Relaxed surfaces of BaSrMgWO6 (P4/nmm)

Miller indices refer to the conventional cell with roughly a = 5.7 Å, c = 8.0 Å. A slab's termination, or an adsorbate's site, needn't be the most stable one. Unless it was free, the lattice is the bulk crystal's, which may come from another functional.

A (100) slab (4 Ba, 4 Mg, 24 O, 4 Sr and 4 W atoms), relaxed in r2SCAN:
40
Lattice="5.6609 0 0 0 8.004 0 0 0 26.9991" pbc="T T F"
O 0.011 2.09 8.007
O 2.819 2.09 8.007
W 4.246 2.066 9.082
O 4.246 0.042 9.205
Ba 1.415 0.17 9.232
O 4.246 4.023 9.269
Sr 1.415 3.744 9.45
Mg 4.246 6.009 9.508
O 0.122 5.958 10.631
O 2.708 5.958 10.631
O 2.897 2.052 10.669
O 5.595 2.052 10.669
Ba 4.246 0.081 12.036
Sr 4.246 3.887 12.027
Mg 1.415 2.001 12.117
O 1.415 4.056 12.085
W 1.415 5.959 12.08
O 1.415 7.891 12.088
O 0.034 5.948 13.374
O 2.797 5.948 13.374
O 2.864 2.056 13.625
O 5.627 2.056 13.625
O 4.246 0.113 14.911
W 4.246 2.045 14.919
O 4.246 3.948 14.914
Mg 4.246 6.003 14.882
Sr 1.415 4.117 14.972
Ba 1.415 7.924 14.963
O 0.066 5.952 16.33
O 2.764 5.952 16.33
O 2.953 2.046 16.369
O 5.539 2.046 16.369
Mg 1.415 1.995 17.491
Sr 4.246 4.26 17.549
O 1.415 3.981 17.731
Ba 4.246 7.834 17.767
O 1.415 7.963 17.794
W 1.415 5.938 17.918
O 2.841 5.914 18.992
O 5.65 5.914 18.992

A (001) slab (4 Ba, 4 Mg, 24 O, 4 Sr and 4 W atoms), relaxed in r2SCAN with the first 20 atoms held:
40
Lattice="5.6609 0 0 0 5.6609 0 0 0 29.9136" pbc="T T F"
Sr 4.246 1.415 12.024
Sr 1.415 4.246 12.024
O 4.246 4.246 11.97
O 1.415 1.415 12.078
O 0.061 0.061 13.965
O 2.769 0.061 13.965
W 1.415 1.415 13.967
O 0.061 2.769 13.965
O 2.769 2.769 13.965
Mg 4.246 4.246 14.01
O 1.415 1.415 15.904
Ba 4.246 1.415 16.026
Ba 1.415 4.246 16.026
O 4.246 4.246 16.148
Mg 1.415 1.415 18.043
O 2.892 2.892 18.088
O 5.6 2.892 18.088
W 4.246 4.246 18.085
O 2.892 5.6 18.088
O 5.6 5.6 18.088
O 1.415 1.415 7.896
Ba 4.246 1.415 8.076
Ba 1.415 4.246 8.076
O 4.246 4.246 8.123
Mg 1.415 1.415 9.957
O 2.889 2.889 10.075
O 5.603 2.889 10.075
W 4.246 4.246 10.071
O 2.889 5.603 10.075
O 5.603 5.603 10.075
O 1.415 1.415 20.019
O 4.246 4.246 20.006
Sr 4.246 1.415 20.13
Sr 1.415 4.246 20.13
W 1.415 1.415 21.821
O 0.085 0.085 21.988
O 2.745 0.085 21.988
O 0.085 2.745 21.988
O 2.745 2.745 21.988
Mg 4.246 4.246 22.011

A (112) slab (8 Ba, 8 Mg, 48 O, 8 Sr and 8 W atoms), relaxed in r2SCAN with the first 32 atoms held:
80
Lattice="8.0057 0 0 0 11.3206 0 0 0 27.0837" pbc="T T F"
Ba 2.001 2.828 12.127
Ba 6.004 2.828 12.127
Mg 0 5.67 12.138
Sr 2.001 8.489 12.127
Sr 6.004 8.489 12.127
Mg 0 11.308 12.116
O 2.088 11.276 12.084
W 4.003 11.278 12.086
O 5.918 11.276 12.084
O 2.088 5.701 12.17
W 4.003 5.7 12.168
O 5.918 5.701 12.17
O 4.003 9.922 13.438
O 4.003 1.327 13.455
O 4.003 4.347 13.523
O 4.003 7.035 13.503
O 0 1.499 13.628
O 0 4.225 13.646
O 0 7.112 13.58
O 0 9.799 13.56
W 0 8.447 14.916
O 1.915 8.445 14.914
O 6.091 8.445 14.914
Mg 4.003 8.477 14.946
Mg 4.003 2.839 14.968
W 0 2.869 14.998
O 1.915 2.871 15
O 6.091 2.871 15
Sr 2.001 5.658 14.957
Sr 6.004 5.658 14.957
Ba 2.001 11.318 14.957
Ba 6.004 11.318 14.957
O 0 4.188 7.994
O 0 7.127 8.043
O 0 1.351 8.055
O 0 9.964 8.107
W 0 2.787 9.11
W 0 8.526 9.174
O 2.001 2.779 9.256
O 6.005 2.779 9.256
Ba 1.821 5.663 9.298
Ba 6.185 5.663 9.298
O 2.003 8.537 9.309
O 6.003 8.537 9.309
Sr 1.723 11.31 9.442
Sr 6.282 11.31 9.442
Mg 4.003 2.814 9.544
Mg 4.003 8.5 9.537
O 4.003 1.268 10.671
O 0 1.44 10.682
O 0 4.18 10.666
O 4.003 4.364 10.729
O 0 7.167 10.713
O 0 9.843 10.729
O 4.003 9.997 10.685
O 4.003 7.025 10.764
O 0 7.121 16.32
O 4.003 1.386 16.402
O 0 1.558 16.413
O 0 4.149 16.399
O 4.003 4.304 16.355
O 4.003 6.979 16.371
O 0 9.783 16.354
O 4.003 9.967 16.418
Mg 0 0.012 17.54
Mg 0 5.646 17.546
Sr 2.279 2.836 17.642
Sr 5.726 2.836 17.642
O 2.002 0.047 17.828
O 6.003 0.047 17.828
O 2 5.61 17.774
O 6.005 5.61 17.774
Ba 2.182 8.484 17.786
Ba 5.824 8.484 17.786
W 4.003 5.62 17.91
W 4.003 0.039 17.973
O 4.003 1.475 19.029
O 4.003 4.183 18.976
O 4.003 7.019 19.04
O 4.003 9.959 19.09

A (210) slab (10 Ba, 10 Mg, 60 O, 10 Sr and 10 W atoms), relaxed in r2SCAN:
100
Lattice="8.004 0 0 0 12.6581 0 0 0 28.4033" pbc="T T F"
O 5.962 11.727 6.857
O 2.102 4.16 8.058
W 5.973 12.154 8.533
Ba 0.197 5.861 8.588
O 7.948 11.971 8.629
O 4.04 11.889 8.702
Mg 2.026 12.248 8.692
Sr 3.82 5.859 8.847
O 5.944 1.241 9.101
O 2.09 7.597 9.069
O 2.097 1.442 9.172
O 5.851 7.671 9.252
W 2.057 3.235 9.64
O 0.112 3.288 9.731
Ba 0.101 9.468 9.719
O 3.975 3.347 9.806
Mg 6.004 3.161 9.862
Sr 3.988 9.486 9.903
O 6.012 11.021 10.085
O 6.019 5.201 10.205
O 2.025 5.04 10.529
O 2.015 11.334 10.463
Ba 0.048 0.725 11.005
Sr 3.943 0.773 11.025
W 5.97 6.974 11.032
O 7.9 7.015 11.029
O 4.064 6.9 11.139
Mg 2.015 7.014 11.064
O 2.078 2.571 11.573
O 5.935 2.564 11.745
O 5.925 8.744 11.738
O 2.097 8.952 11.708
O 3.96 10.809 12.244
Mg 6.005 10.753 12.242
Ba 0.048 4.425 12.282
Sr 3.934 4.409 12.28
O 0.115 10.726 12.297
W 2.059 10.768 12.319
O 5.981 0.09 12.797
O 5.998 6.235 12.815
O 2.035 12.582 12.925
O 2.028 6.436 13.088
O 4.052 1.826 13.563
Mg 2.013 1.941 13.559
W 5.951 1.878 13.554
O 7.891 1.918 13.553
Sr 4.002 8.201 13.592
Ba 8.003 8.226 13.591
O 2.099 10.132 14.124
O 5.899 3.667 14.22
O 2.105 3.927 14.183
O 5.905 10.121 14.279
W 2.053 5.717 14.849
Mg 5.991 5.654 14.844
O 3.953 5.769 14.841
Ba 0.001 12.027 14.812
Sr 4.002 12.052 14.811
O 0.114 5.676 14.85
O 5.976 1.159 15.315
O 5.969 7.671 15.478
O 2.006 1.36 15.588
O 2.023 7.505 15.606
Sr 4.07 3.186 16.123
Ba 7.956 3.17 16.121
W 5.945 9.485 16.084
O 7.889 9.527 16.106
O 4.044 9.444 16.159
Mg 1.999 9.5 16.162
O 2.069 5.031 16.659
O 5.907 11.301 16.696
O 2.079 11.509 16.666
O 5.926 5.024 16.831
Mg 5.989 0.581 17.34
O 3.94 0.695 17.265
O 0.104 0.579 17.374
W 2.034 0.621 17.371
Sr 4.061 6.822 17.378
Ba 7.956 6.87 17.398
O 5.979 2.554 17.874
O 5.989 8.919 17.94
O 1.985 2.394 18.199
O 1.992 9.232 18.318
Mg 2 4.434 18.542
Sr 4.016 10.767 18.501
O 4.029 4.247 18.598
O 7.892 4.306 18.673
Ba 7.903 10.785 18.684
W 5.947 4.36 18.763
O 5.907 6.153 19.232
O 2.153 12.582 19.151
O 2.06 6.354 19.303
O 5.914 12.656 19.334
Sr 4.184 1.736 19.556
Mg 5.978 8.005 19.712
O 3.964 8.364 19.701
Ba 7.807 1.734 19.815
O 0.056 8.282 19.774
W 2.031 8.099 19.87
O 5.902 3.435 20.345
O 2.042 8.526 21.546

A (113) slab (10 Ba, 10 Mg, 60 O, 10 Sr and 10 W atoms), relaxed in r2SCAN with the first 41 atoms held:
100
Lattice="8.0057 0 0 4.0028 14.4315 0 0 0 28.3651" pbc="T T F"
O 8.006 2.706 12.137
Sr 6.004 9.99 12.238
Sr 10.007 9.99 12.238
O 4.003 2.842 12.34
O 6.091 12.731 12.743
W 8.006 12.733 12.745
O 9.92 12.731 12.743
O 8.006 5.655 12.796
Mg 4.003 12.756 12.78
O 4.003 5.51 12.892
Ba 2.001 1.108 13.348
Ba 6.004 1.108 13.348
O 8.006 8.294 13.303
O 4.003 8.354 13.394
O 8.006 11.138 13.805
Mg 8.006 3.892 13.916
O 4.003 10.994 13.901
O 2.088 3.917 13.954
W 4.003 3.916 13.952
O 5.918 3.917 13.954
O 8.006 13.807 14.357
Sr 2.001 6.659 14.459
Sr 6.004 6.659 14.459
O 4.003 13.942 14.56
O 4.003 2.324 15.016
W 4.003 9.402 14.965
O 5.918 9.4 14.963
Mg 8.006 9.425 15.001
O 10.094 9.4 14.963
O 8.006 2.18 15.112
O 4.003 4.963 15.523
O 8.006 5.023 15.614
Ba 6.004 12.209 15.569
Ba 10.007 12.209 15.569
O 4.003 7.807 16.025
Mg 4.003 0.561 16.137
O 8.006 7.663 16.121
O 1.915 0.586 16.174
O 6.091 0.586 16.174
W 8.006 0.585 16.172
O 4.003 10.476 16.577
O 4.003 9.282 8.001
O 4.003 12.143 8.512
O 8.006 0.451 9.096
Ba 2.162 7.706 9.075
Ba 5.843 7.706 9.075
W 4.003 10.549 9.325
O 8.006 3.28 9.526
O 5.998 10.523 9.45
O 10.013 10.523 9.45
Mg 8.006 10.492 9.7
O 4.003 6.115 9.914
O 8.006 6.256 10.1
Sr 5.706 13.293 10.152
Sr 10.305 13.293 10.152
W 8.006 1.706 10.387
O 2.011 1.651 10.504
O 5.995 1.651 10.504
O 8.006 8.837 10.641
O 4.003 8.988 10.636
Mg 4.003 1.596 10.817
Ba 1.97 4.455 11.044
Ba 6.036 4.455 11.044
O 4.003 11.603 11.073
O 8.006 11.761 11.104
O 8.006 14.297 11.617
O 8.006 0.032 11.661
Mg 4.003 7.209 11.7
W 8.006 7.218 11.745
O 6.085 7.253 11.752
O 9.926 7.253 11.752
Sr 1.943 3.47 16.656
Sr 6.063 3.47 16.656
O 8.006 10.575 16.79
O 1.949 6.124 17.149
Mg 4.003 6.051 17.106
O 6.057 6.124 17.149
O 8.006 13.236 17.172
W 8.006 6.086 17.301
O 4.003 13.432 17.285
O 8.006 1.507 17.837
Ba 6.189 8.889 17.807
Ba 9.823 8.889 17.807
O 4.003 1.485 18.034
O 8.006 4.401 18.139
Mg 4.003 11.709 18.094
O 4.003 4.439 18.346
O 6.002 11.733 18.414
O 10.009 11.733 18.414
W 8.006 11.732 18.538
Sr 2.155 0.035 18.663
Sr 5.85 0.035 18.663
O 8.006 7.195 18.729
Mg 8.006 2.866 19.245
O 2.085 2.55 19.328
O 5.921 2.55 19.328
W 4.003 2.953 19.377
O 8.006 10.166 19.407
O 8.006 13.067 19.771
O 4.003 3.228 21.077

A (110) slab (6 Ba, 6 Mg, 36 O, 6 Sr and 6 W atoms), relaxed in r2SCAN:
60
Lattice="8.0057 0 0 0 8.004 0 0 0 27.8085" pbc="T T F"
O 0.275 2.106 7.962
O 3.728 5.898 7.962
Ba 2.001 0 8.094
Sr 2.001 4.002 8.352
O 0.008 0.102 9.817
O 2.075 1.992 9.781
W 7.884 2.035 9.758
O 1.928 6.012 9.781
W 4.125 5.969 9.758
O 3.995 7.902 9.817
O 6.062 2.07 9.867
O 0.088 3.953 9.902
O 3.915 4.051 9.902
O 5.947 5.934 9.867
Mg 4.053 2.011 10.05
Mg 7.956 5.993 10.05
O 0.077 2.042 11.725
O 3.926 5.962 11.725
Ba 2.001 0 11.853
Ba 6.004 0 11.882
Sr 2.001 4.002 11.872
Sr 6.004 4.002 11.89
O 4.067 2.055 11.996
O 7.941 5.949 11.996
O 3.99 0.115 13.904
Mg 0.027 2.01 13.904
O 5.956 2.036 13.904
O 2.109 2.093 13.904
W 4.021 2.057 13.904
O 4.045 3.956 13.904
O 7.963 4.048 13.904
O 1.894 5.911 13.904
W 7.988 5.947 13.904
Mg 3.976 5.994 13.904
O 6.053 5.968 13.904
O 0.013 7.889 13.904
O 4.067 2.055 15.813
O 7.941 5.949 15.813
Ba 6.004 0 15.926
Sr 2.001 4.002 15.936
Sr 6.004 4.002 15.919
Ba 2.001 0 15.955
O 0.077 2.042 16.084
O 3.926 5.962 16.084
Mg 4.053 2.011 17.758
Mg 7.956 5.993 17.758
O 6.062 2.07 17.941
O 0.088 3.953 17.906
O 3.915 4.051 17.906
O 5.947 5.934 17.941
O 0.008 0.102 17.991
O 2.075 1.992 18.027
O 1.928 6.012 18.027
O 3.995 7.902 17.991
W 7.884 2.035 18.051
W 4.125 5.969 18.051
Sr 2.001 4.002 19.457
Ba 2.001 0 19.714
O 0.275 2.106 19.846
O 3.728 5.898 19.846
